Relaxed structures from a DFT study of these cases:
- an O vacancy with 2 N in place of 2 O beside it near the interface of amorphous Al2O3 on amorphous InGaZnO4
- an O vacancy near the interface of amorphous Al2O3 on amorphous InGaZnO4

They can include metastable forms and reference structures, such as a clean host or a free molecule. Learned potentials proposed many of the starting structures, and made any amorphous part.

A periodic cell (Al52Ga20In20N2O155Zn20, charge +3, net moment 1 μB), relaxed in r2SCAN:
269
Lattice="11 0 0 0 11 0 0 0 25.6374" pbc="T T T"
Ga 8.262 3.714 0.118
O 7.599 9.46 0.225
O 0.281 9.888 0.246
In 2.599 3.957 0.513
O 5.719 7.171 0.645
Zn 6.83 0.13 0.749
Zn 3.513 0.529 0.676
Ga 5.703 5.29 1.1
In 3.603 7.519 1.099
O 1.42 7.712 1.138
In 9.431 9.08 1.081
O 5.844 3.205 1.181
O 9.003 5.188 1.156
In 0.023 6.127 1.205
O 3.854 5.386 1.339
O 3.029 2.186 1.639
Zn 0.076 2.856 1.631
O 9.115 2.977 1.641
O 3.36 9.798 1.59
O 0.265 0.945 1.716
Zn 1.485 9.629 1.841
O 0.946 4.447 2.203
O 5.781 0.277 2.384
O 9.672 7.477 2.513
O 8.784 10.556 2.533
Ga 5.843 2.105 2.592
O 6.412 5.539 2.878
Zn 8.441 5.826 3.019
O 4.34 7.7 3.106
Ga 10.368 0.25 3.159
Ga 2.882 2.011 3.448
O 0.419 9.689 3.493
In 4.302 9.88 3.489
Zn 8.902 2.84 3.604
O 1.098 6.688 3.678
O 7.212 2.036 3.824
O 4.633 2.67 3.9
Zn 4.998 4.694 3.986
Ga 1.352 4.851 3.995
Ga 10.769 7.929 3.956
O 2.912 0.338 4.138
O 9.376 4.551 4.251
Zn 2.908 7.109 4.29
In 6.06 7.341 4.325
In 7.432 10.906 4.253
O 1.674 2.987 4.379
O 10.117 1.45 4.523
O 6.04 9.407 4.516
O 3.22 5.176 4.582
O 7.969 6.907 4.974
Zn 1.62 10.17 5.033
O 2.992 8.828 5.139
Ga 5.714 2.389 5.537
O 6.179 4.205 5.547
O 8.844 10.095 5.594
Zn 0.148 2.859 5.65
O 10.694 8.071 5.746
O 0.838 4.86 5.906
In 8.3 5.002 5.94
O 6.654 0.921 6.043
O 5.08 6.793 6.135
In 2.79 4 6.365
O 4.138 2.28 6.588
In 8.736 8.248 6.643
In 9.823 0.496 6.728
Zn 0.305 6.499 6.736
O 0.891 10.717 6.746
In 3.938 8.309 6.932
O 9.717 2.614 7.048
Zn 2.76 0.855 7.153
O 1.501 2.487 7.178
Zn 5.618 5.338 7.355
O 9.398 6.255 7.356
O 4.158 10.358 7.46
O 1.8 7.605 7.588
O 6.995 8.783 7.732
O 7.416 4.434 7.753
In 6.342 10.821 7.769
Ga 0.857 9.214 7.862
O 3.973 4.471 8.034
O 8.421 0.409 8.36
O 10.135 8.889 8.422
In 8.066 2.56 8.489
Ga 4.368 2.686 8.551
O 6.057 1.914 8.685
In 0.229 3.121 8.726
Zn 8.416 5.603 8.982
O 4.192 8.21 9.038
O 3.31 1.181 9.129
O 5.959 5.99 9.274
O 10.905 1.169 9.403
O 1.913 9.723 9.35
Ga 3.847 10.09 9.448
Zn 2.298 7.475 9.525
O 9.43 3.958 9.552
In 6.355 8.067 9.568
Zn 1.597 0.552 9.943
O 5.702 10.394 9.873
O 1.615 3.965 10.014
Ga 10.008 7.958 10.056
O 8.361 7.094 10.205
In 9.361 0.207 10.338
O 0.519 6.954 10.347
O 4.504 3.371 10.423
Ga 4.731 5.225 10.397
Zn 6.037 1.393 10.577
O 8.026 1.801 10.683
O 3.213 6.377 10.817
Ga 2.805 3.034 11.136
O 9.793 9.408 11.185
O 3.562 9.431 11.52
O 2.151 1.401 11.581
In 9.044 3.376 11.556
In 1.155 5.363 11.595
O 6.049 8.221 11.665
Ga 4.372 7.409 11.999
O 5.325 5.76 12.131
Zn 5.454 10.067 12.144
Zn 7.565 6.749 12.174
O 5.419 0.999 12.303
O 10.891 3.617 12.316
O 8.046 4.866 12.513
O 10.311 0.493 12.632
O 2.721 4.169 12.587
Ga 1.008 1.208 12.942
Ga 2.37 9.233 12.934
Ga 10.023 9.473 13.084
O 8.537 8.097 13.26
O 0.645 8.487 13.355
Zn 4.354 4.638 13.454
O 3.394 7.76 13.507
O 0.488 5.722 13.587
Ga 6.093 1.802 13.776
O 7.934 2.185 13.803
O 1.869 10.786 13.813
O 5.894 3.628 14.025
Al 0.032 4.064 14.09
Al 7.694 4.104 14.084
O 6.211 10.094 14.13
O 0.676 2.321 14.352
Ga 7.712 9.136 14.513
Al 0.637 7.144 14.57
In 9.593 1.225 14.697
O 9.404 3.907 14.88
N 9.329 10.132 14.889
O 7.39 5.613 15.07
O 4.084 5.702 15.211
Al 3.751 7.61 15.33
O 3.572 9.558 15.312
O 5.174 1.297 15.371
Al 5.088 10.505 15.417
O 5.614 7.601 15.492
O 2.024 6.915 15.611
Al 2.071 10.483 15.56
O 10.242 7.322 15.665
O 3.043 3.412 15.751
O 0.704 4.303 15.912
Al 5.749 5.785 15.856
Al 2.459 5.127 15.989
Al 8.68 6.491 15.963
Al 1.399 2.551 16.072
O 2.227 1.016 16.313
O 8.079 8.235 16.269
Al 9.969 9.034 16.305
O 0.707 9.616 16.296
Al 4.57 2.751 16.363
O 10.528 1.952 16.571
Al 9.783 3.636 16.684
O 5.69 4.123 16.732
Al 6.434 8.164 17.017
O 5.599 9.815 16.958
O 8.004 2.853 17.201
O 8.926 5.198 17.181
O 3.908 7.711 17.387
O 6.628 6.321 17.478
Al 7.218 4.458 17.591
O 2.483 5.268 17.778
O 2.826 10.257 17.831
O 4.252 1.995 17.932
O 1.548 2.638 18.045
Al 4.225 9.32 17.98
Al 1.124 9.637 18.038
Al 2.639 1.099 18.162
Al 7.851 1.471 18.187
O 10.124 9.149 18.293
Al 2.713 6.891 18.389
O 10.296 3.553 18.495
Al 10.909 1.842 18.615
O 1.353 7.996 18.577
N 6.423 0.49 18.681
Al 1.193 4.343 18.662
O 0.844 0.229 18.791
O 9.327 0.881 18.814
O 6.739 8.452 18.77
O 0.135 5.762 18.882
Al 9.464 5.066 19.239
Al 7.223 6.764 19.207
O 7.502 4.738 19.344
O 8.969 6.871 19.34
Al 10.714 7.442 19.254
Al 5.027 1.548 19.502
Al 9.484 10.285 19.589
O 4.572 9.335 19.742
O 3.337 0.91 19.944
Al 6.387 9.902 19.86
O 3.461 6.731 19.988
O 1.905 4.248 20.346
O 0.462 1.93 20.423
O 5.993 2.835 20.416
O 5.968 6.388 20.411
O 8.027 10.147 20.505
Al 0.969 0.207 20.694
Al 6.162 4.637 20.815
Al 4.856 7.746 20.817
O 2.056 9.758 20.828
O 5.646 0.397 20.936
O 9.784 4.701 20.953
O 0.132 7.488 20.974
O 10.469 10.309 21.009
Al 3.724 10.446 20.991
Al 2.962 5.466 21.105
Al 1.298 3.005 21.482
O 6.23 8.79 21.511
O 4.388 4.549 21.663
Al 6.587 1.737 21.781
Al 0.065 5.794 21.821
Al 1.672 8.168 21.775
O 3.612 8.288 22.032
Al 7.648 9.596 22.149
O 8.255 2.304 22.244
O 1.832 6.29 22.174
O 7.201 4.823 22.314
Al 8.896 4.168 22.416
O 0.988 0.453 22.506
O 2.683 2.445 22.508
O 0.455 3.988 22.641
Al 10.63 10.196 22.832
O 3.878 10.943 22.769
Al 4.134 3.345 22.938
O 9.101 9.047 22.977
O 7.117 0.105 23.105
O 5.601 2.351 23.138
O 9.809 5.977 23.068
Al 2.448 0.843 23.31
O 0.784 8.839 23.278
O 5.053 6.478 23.544
Al 6.589 5.765 23.696
Al 4.157 7.936 23.655
Al 5.374 10.85 23.74
Al 8.487 1.376 23.776
Al 9.305 7.454 23.785
O 9.959 0.439 24.143
O 9.307 3.652 24.179
O 7.606 7.149 24.211
Al 0.089 3.917 24.334
O 5.392 9.144 24.252
O 4.064 3.455 24.699
O 2.849 8.049 24.784
O 2.114 0.516 24.964
Al 1.062 8.38 25.021
Al 5.692 2.617 25.053
O 6.67 4.615 25.092
O 5.201 0.793 25.249
O 7.521 1.942 25.189
O 1.009 5.109 25.24
Al 6.576 8.21 25.198
O 0.511 2.53 25.325
O 10.277 7.626 25.267
Al 0.388 0.711 25.476

A periodic cell (Al52Ga20In20N2O155Zn20, charge +3, net moment 1 μB), relaxed in r2SCAN:
269
Lattice="11 0 0 0 11 0 0 0 25.6374" pbc="T T T"
Ga 8.231 3.728 0.081
O 7.578 9.47 0.235
O 0.263 9.893 0.236
In 2.579 3.968 0.491
O 5.689 7.173 0.611
Zn 6.765 0.133 0.703
Zn 3.525 0.532 0.673
O 8.971 5.215 1.099
Ga 5.68 5.296 1.08
In 3.581 7.533 1.099
O 1.399 7.714 1.128
In 9.413 9.095 1.089
O 5.85 3.234 1.165
In 10.998 6.133 1.174
O 3.832 5.396 1.339
O 3.017 2.208 1.611
Zn 0.05 2.862 1.622
O 9.085 3 1.599
O 3.34 9.786 1.566
O 0.256 0.95 1.682
Zn 1.471 9.635 1.834
O 5.629 0.335 2.247
O 0.9 4.467 2.202
O 9.68 7.479 2.505
Ga 5.812 2.117 2.57
O 8.794 10.51 2.611
O 6.395 5.577 2.862
Zn 8.423 5.849 2.951
Ga 10.386 0.263 3.14
O 4.345 7.743 3.105
Ga 2.881 2.034 3.42
In 4.343 9.931 3.44
Zn 8.841 2.866 3.547
O 0.443 9.707 3.514
O 1.129 6.719 3.701
O 7.163 2.002 3.831
O 4.622 2.711 3.883
Ga 10.781 7.941 3.946
Zn 4.977 4.736 3.977
Ga 1.328 4.87 3.988
O 2.92 0.354 4.091
O 9.308 4.585 4.193
Zn 2.931 7.149 4.33
In 6.088 7.411 4.273
O 10.072 1.54 4.385
O 1.683 3.005 4.363
O 6.114 9.488 4.448
In 7.576 10.954 4.424
O 3.204 5.208 4.589
O 7.978 6.985 4.966
Zn 1.663 10.206 5.043
O 3.058 8.878 5.174
Ga 5.724 2.392 5.506
O 6.185 4.219 5.515
Zn 0.104 2.724 5.596
O 10.676 8.045 5.741
O 8.957 10.191 5.793
O 0.767 4.821 5.882
In 8.266 5.062 5.879
O 6.648 0.945 6.123
O 5.138 6.847 6.095
In 2.741 3.971 6.316
O 4.151 2.304 6.573
Zn 0.271 6.466 6.696
In 8.733 8.275 6.656
O 1 10.651 6.809
In 4.04 8.373 6.932
O 1.455 2.443 7.098
O 9.715 2.487 7.094
In 9.96 0.35 7.19
Zn 2.778 0.892 7.255
Zn 5.597 5.394 7.324
O 9.345 6.271 7.358
O 1.838 7.51 7.559
O 4.117 10.408 7.637
O 7.407 4.419 7.684
O 6.962 8.811 7.729
Ga 0.967 9.124 7.888
In 6.298 10.861 7.875
O 3.942 4.564 7.952
O 10.211 8.9 8.42
In 8.052 2.541 8.477
Ga 4.412 2.819 8.48
O 8.339 0.359 8.57
O 6.042 1.939 8.695
In 0.219 3.103 8.67
Zn 8.321 5.611 8.96
O 4.263 8.07 9.013
O 3.16 1.611 9.196
O 10.859 1.071 9.289
O 6.09 5.939 9.308
Zn 2.343 7.137 9.404
O 1.959 9.711 9.38
O 9.409 3.982 9.492
In 6.424 8.049 9.576
Ga 3.851 9.826 9.585
Zn 1.598 0.521 9.883
O 1.583 3.977 9.942
O 5.635 10.396 9.956
Ga 10.068 7.954 10.066
O 8.405 7.104 10.189
O 0.546 6.894 10.348
O 4.633 3.416 10.402
In 9.348 0.289 10.531
Ga 4.864 5.237 10.501
Zn 5.97 1.559 10.62
O 7.993 1.897 10.739
O 3.286 6.308 10.835
Ga 2.845 2.921 10.895
O 9.827 9.402 11.204
O 2.076 1.366 11.527
In 9.055 3.489 11.505
In 1.216 5.29 11.602
O 3.572 9.36 11.552
O 6.056 8.222 11.659
Ga 4.364 7.421 12.023
Zn 5.505 10.093 12.112
O 5.376 5.806 12.23
Zn 7.493 6.737 12.228
O 5.394 1.013 12.32
O 10.887 3.605 12.314
O 2.777 4.026 12.44
O 8.026 4.874 12.539
O 10.264 0.532 12.611
Ga 0.985 1.229 12.919
Ga 2.336 9.201 12.948
Ga 10 9.404 13.097
O 8.504 8.075 13.269
Zn 4.302 4.578 13.431
O 0.624 8.442 13.367
O 3.346 7.72 13.516
O 0.573 5.67 13.606
Ga 6.062 1.794 13.808
O 1.811 10.769 13.789
O 7.892 2.161 13.89
O 5.868 3.621 14.023
Al 0.019 4.042 14.095
Al 7.673 4.074 14.096
O 6.194 10.088 14.124
O 0.657 2.307 14.353
Ga 7.689 9.128 14.521
Al 0.635 7.105 14.584
In 9.57 1.205 14.705
O 9.393 3.912 14.874
N 9.324 10.107 14.871
O 7.367 5.588 15.072
O 4.049 5.675 15.196
Al 3.725 7.587 15.333
O 3.537 9.547 15.284
O 5.13 1.279 15.383
Al 5.055 10.489 15.406
O 5.587 7.576 15.474
Al 2.038 10.473 15.539
O 2.004 6.903 15.649
O 3.013 3.393 15.747
O 10.219 7.295 15.651
Al 5.718 5.755 15.834
O 0.676 4.282 15.934
Al 2.438 5.108 15.997
Al 8.653 6.472 15.961
Al 1.373 2.532 16.078
O 2.199 0.996 16.309
O 8.054 8.221 16.261
Al 9.956 9.009 16.298
O 0.688 9.597 16.288
Al 4.535 2.733 16.375
O 10.502 1.936 16.566
Al 9.766 3.628 16.681
O 5.659 4.104 16.731
O 5.572 9.794 16.937
Al 6.401 8.14 17.004
O 7.98 2.843 17.2
O 8.904 5.184 17.18
O 3.898 7.699 17.382
O 6.603 6.306 17.464
Al 7.191 4.446 17.584
O 2.475 5.249 17.785
O 2.809 10.239 17.828
O 4.214 1.982 17.942
O 1.524 2.621 18.042
Al 4.213 9.308 17.979
Al 1.109 9.621 18.033
Al 2.611 1.076 18.165
Al 7.821 1.463 18.189
O 10.108 9.136 18.282
Al 2.699 6.879 18.383
O 10.271 3.539 18.492
Al 10.883 1.831 18.611
O 1.333 7.978 18.565
N 6.391 0.476 18.669
Al 1.17 4.33 18.654
O 0.821 0.218 18.78
O 9.301 0.869 18.806
O 6.708 8.441 18.755
O 0.112 5.749 18.865
Al 9.44 5.058 19.226
Al 7.201 6.757 19.193
Al 10.693 7.428 19.24
O 7.479 4.732 19.335
O 8.946 6.864 19.322
Al 4.998 1.526 19.506
Al 9.467 10.273 19.577
O 4.553 9.323 19.739
Al 6.367 9.893 19.852
O 3.312 0.872 19.952
O 3.441 6.733 19.987
O 1.881 4.244 20.337
O 0.441 1.924 20.416
O 5.967 2.835 20.392
O 5.948 6.384 20.397
O 8.012 10.115 20.485
Al 0.946 0.203 20.684
Al 6.137 4.633 20.796
Al 4.842 7.736 20.823
O 2 9.73 20.796
O 5.661 0.399 20.923
O 9.762 4.702 20.942
O 0.1 7.476 20.962
O 10.44 10.318 21.005
Al 3.668 10.385 20.991
Al 2.939 5.462 21.093
Al 1.279 3 21.472
O 6.211 8.787 21.51
O 4.366 4.547 21.642
Al 6.577 1.748 21.757
Al 0.042 5.788 21.814
Al 1.635 8.16 21.762
O 3.587 8.331 22.015
Al 7.634 9.594 22.137
O 8.242 2.309 22.22
O 1.814 6.295 22.162
O 7.179 4.827 22.293
Al 8.868 4.167 22.398
O 0.983 0.442 22.494
O 2.664 2.447 22.499
O 0.442 3.995 22.627
O 3.859 10.942 22.741
Al 10.611 10.199 22.825
Al 4.115 3.348 22.918
O 9.085 9.05 22.971
O 7.112 0.107 23.091
O 5.587 2.365 23.108
O 9.791 5.978 23.064
Al 2.439 0.845 23.3
O 0.76 8.835 23.268
O 5.034 6.509 23.472
Al 4.136 7.962 23.64
Al 6.562 5.784 23.663
Al 5.361 10.863 23.698
Al 8.474 1.383 23.757
Al 9.287 7.458 23.778
O 9.948 0.449 24.126
O 9.289 3.647 24.153
O 7.582 7.161 24.194
O 5.375 9.163 24.242
Al 0.07 3.922 24.317
O 4.052 3.481 24.678
O 2.829 8.049 24.772
O 2.11 0.52 24.955
Al 5.678 2.637 25.025
Al 1.044 8.386 25.014
O 6.639 4.628 25.053
O 5.172 0.819 25.19
O 7.497 1.954 25.16
O 0.992 5.115 25.221
Al 6.559 8.225 25.185
O 0.501 2.54 25.309
O 10.252 7.637 25.261
Al 0.384 0.718 25.459

A periodic cell (Al52Ga20In20N2O155Zn20, charge +4), relaxed in r2SCAN:
269
Lattice="11 0 0 0 11 0 0 0 25.6374" pbc="T T T"
O 0.265 9.947 0.22
Ga 8.235 3.772 0.339
O 7.556 9.515 0.262
O 5.533 7.168 0.378
In 2.553 3.951 0.511
Zn 6.964 0.293 0.735
Zn 3.578 0.549 0.68
Ga 5.657 5.338 1.048
O 8.895 5.36 1.074
In 3.503 7.518 1.105
O 1.351 7.752 1.138
In 9.406 9.128 1.072
O 5.973 3.287 1.178
In 10.916 6.158 1.193
O 3.812 5.384 1.347
O 3.141 2.222 1.639
O 9.095 2.703 1.607
O 3.336 9.825 1.584
O 0.428 0.985 1.735
Zn 10.996 2.901 1.655
Zn 1.457 9.699 1.834
O 0.913 4.49 2.186
O 5.812 0.344 2.368
O 8.766 10.678 2.426
O 9.634 7.565 2.524
Ga 5.79 2.178 2.583
O 6.353 5.649 2.819
Zn 8.398 5.88 2.939
Ga 10.352 0.336 3.074
O 4.299 7.723 3.075
Ga 2.846 2.052 3.433
Zn 8.849 2.913 3.508
O 0.379 9.761 3.479
In 4.255 9.912 3.482
O 1.042 6.732 3.697
O 7.149 2.152 3.844
O 4.585 2.747 3.894
Zn 4.954 4.762 3.931
Ga 1.331 4.894 3.98
Ga 10.734 8.008 3.954
In 7.343 10.969 4.128
O 2.906 0.395 4.161
O 9.338 4.609 4.205
Zn 2.856 7.154 4.261
In 6.004 7.375 4.33
O 1.637 3.034 4.352
O 10.108 1.519 4.462
O 5.993 9.439 4.482
O 3.191 5.231 4.596
O 7.921 6.952 4.954
Zn 1.584 10.235 5.019
O 2.937 8.869 5.111
O 8.779 10.097 5.403
Ga 5.7 2.478 5.499
O 6.129 4.305 5.522
Zn 0.151 2.956 5.648
O 10.664 8.16 5.755
O 0.841 4.914 5.913
In 8.266 5.053 5.897
O 6.563 0.947 5.953
O 5.04 6.845 6.157
In 9.76 0.569 6.427
In 2.801 4.093 6.41
O 4.151 2.396 6.633
In 8.672 8.298 6.551
Zn 0.272 6.555 6.702
O 0.811 10.783 6.721
In 3.831 8.327 6.92
O 9.747 2.64 7.021
Zn 2.747 0.929 7.121
O 1.524 2.547 7.18
Zn 5.627 5.377 7.348
O 9.376 6.333 7.324
O 4.101 10.407 7.384
O 1.72 7.676 7.596
O 7.421 4.46 7.726
O 6.998 8.85 7.698
In 6.263 10.852 7.655
Ga 0.789 9.29 7.841
O 8.38 0.455 8.068
O 3.971 4.536 8.16
In 8.061 2.583 8.429
O 10.056 9.031 8.487
Ga 4.355 2.681 8.609
O 6.056 1.921 8.688
In 0.237 3.09 8.734
Zn 8.493 5.587 8.939
O 4.154 8.268 9.008
O 3.281 1.154 9.149
O 5.922 6.021 9.291
O 1.878 9.751 9.347
Ga 3.831 10.152 9.352
O 9.427 3.92 9.544
In 6.286 8.101 9.489
O 10.9 1.239 9.628
Zn 2.222 7.596 9.569
O 5.7 10.388 9.819
In 9.333 10.956 9.836
Ga 9.968 7.911 10.043
Zn 1.586 0.541 10.057
O 1.608 3.918 10.068
Ga 4.517 5.228 10.187
O 8.314 7.08 10.175
O 0.456 6.927 10.355
O 4.435 3.361 10.459
Zn 6.135 1.303 10.553
O 8.126 1.595 10.566
O 3.126 6.408 10.829
O 9.924 9.454 11.098
Ga 2.766 3.002 11.233
In 9.137 3.144 11.511
O 3.595 9.364 11.546
In 1.134 5.36 11.607
O 6.083 8.171 11.626
O 2.203 1.324 11.713
Zn 7.195 6.303 11.767
O 5.276 5.723 12.004
Ga 4.364 7.411 11.955
Zn 5.529 10.013 12.109
O 5.479 0.947 12.293
O 10.915 3.602 12.343
O 8.124 4.734 12.394
O 2.688 4.156 12.671
Ga 10.267 9.474 12.898
Ga 2.508 9.198 13.02
O 10.569 0.291 13.193
Ga 1.283 1.079 13.227
Zn 4.38 4.63 13.403
O 0.792 8.483 13.4
O 0.485 5.742 13.645
O 3.598 7.81 13.61
O 8.847 8.676 13.627
Ga 6.133 1.855 13.711
O 7.994 2.148 13.672
O 5.978 3.675 13.969
Al 7.802 4.074 14.007
Al 0.153 4.038 14.084
O 2.229 10.7 14.058
O 6.223 10.086 14.181
O 0.883 2.367 14.422
Al 0.671 7.151 14.656
In 9.637 1.346 14.791
O 9.511 3.752 14.85
Ga 7.825 9.508 14.813
O 7.502 5.587 15
O 5.213 1.358 15.345
O 4.164 5.638 15.255
Al 3.856 7.52 15.4
Al 5.106 10.614 15.376
O 2.106 6.899 15.64
O 5.675 7.549 15.565
O 3.774 9.506 15.704
Al 5.857 5.612 15.826
O 10.289 7.37 15.772
Al 2.175 10.395 15.85
O 3.108 3.405 15.915
O 0.751 4.306 15.998
Al 8.747 6.453 15.984
N 8.817 10.68 15.996
Al 2.522 5.119 16.084
Al 1.486 2.543 16.172
O 2.347 1.016 16.408
O 8.119 8.177 16.361
O 0.648 9.641 16.401
Al 4.601 2.668 16.473
O 10.682 1.936 16.628
Al 9.901 9.073 16.551
Al 9.917 3.612 16.683
O 5.791 3.969 16.728
O 8.1 2.605 17.043
O 8.954 5.076 17.127
Al 6.502 7.869 17.057
O 5.725 10.184 17.134
Al 8.197 0.868 17.361
O 6.69 6.134 17.456
O 4.009 7.63 17.484
Al 7.337 4.162 17.596
O 2.545 5.261 17.878
Al 4.178 9.287 17.944
O 2.736 10.191 17.863
O 4.375 1.802 18.041
N 6.625 10.772 17.989
O 1.608 2.62 18.147
Al 1.072 9.566 18.204
Al 2.603 1.047 18.27
O 10.297 3.507 18.517
Al 2.82 6.856 18.544
O 10.18 9.075 18.45
O 1.39 7.895 18.627
Al 10.849 1.808 18.661
Al 1.238 4.314 18.726
O 6.628 8.285 18.738
O 0.82 0.235 18.838
O 9.265 0.777 18.753
O 0.144 5.69 18.943
Al 7.22 6.59 19.192
O 7.547 4.596 19.332
Al 9.471 4.979 19.271
O 8.955 6.779 19.265
Al 10.702 7.36 19.28
Al 9.46 10.275 19.649
Al 4.846 1.627 19.741
O 4.536 9.474 19.652
Al 6.339 9.747 19.838
O 3.231 0.853 20.079
O 3.527 6.699 20.166
O 1.921 4.225 20.413
O 6.023 6.287 20.432
O 8.008 9.865 20.416
O 5.977 0.482 20.493
O 0.395 1.953 20.471
O 5.854 2.871 20.524
Al 0.909 0.24 20.731
O 1.838 9.667 20.706
Al 6.139 4.583 20.888
O 9.759 4.721 21.001
O 0.006 7.468 21.017
Al 3.534 10.164 21.005
O 10.357 10.452 21.103
Al 2.918 5.44 21.223
Al 4.943 7.469 21.244
Al 1.26 3.002 21.532
O 6.15 8.79 21.499
Al 6.7 1.666 21.765
O 4.36 4.568 21.785
Al 1.529 8.169 21.79
Al 0.005 5.798 21.877
O 3.51 8.497 22.012
Al 7.611 9.588 22.124
O 1.769 6.339 22.208
O 8.289 2.402 22.254
O 7.157 4.859 22.364
O 1.042 0.417 22.514
O 2.657 2.459 22.535
Al 8.852 4.258 22.464
O 3.934 10.998 22.639
O 0.45 4.033 22.677
O 7.005 0.115 22.881
Al 10.576 10.269 22.898
Al 4.141 3.286 22.96
O 5.059 6.776 23.043
O 9.052 9.105 23.026
O 5.586 2.257 23.107
O 9.72 5.964 23.128
Al 2.5 0.84 23.286
O 0.715 8.87 23.283
Al 5.391 0.006 23.699
Al 6.48 5.876 23.662
Al 4.091 8.155 23.656
Al 9.231 7.49 23.807
Al 8.757 1.8 23.882
O 10.03 0.59 24.168
O 9.325 3.583 24.235
O 7.501 7.253 24.16
O 5.344 9.284 24.25
Al 0.107 3.971 24.374
O 4.085 3.486 24.703
O 2.79 8.064 24.768
O 2.184 0.527 24.945
Al 5.734 2.683 25.04
O 6.567 4.691 25.019
Al 1.001 8.41 25.029
O 7.517 2.007 25.157
O 0.988 5.199 25.239
Al 6.519 8.334 25.189
O 5.229 0.867 25.259
O 10.227 7.686 25.256
O 0.635 2.604 25.352
Al 0.479 0.769 25.502
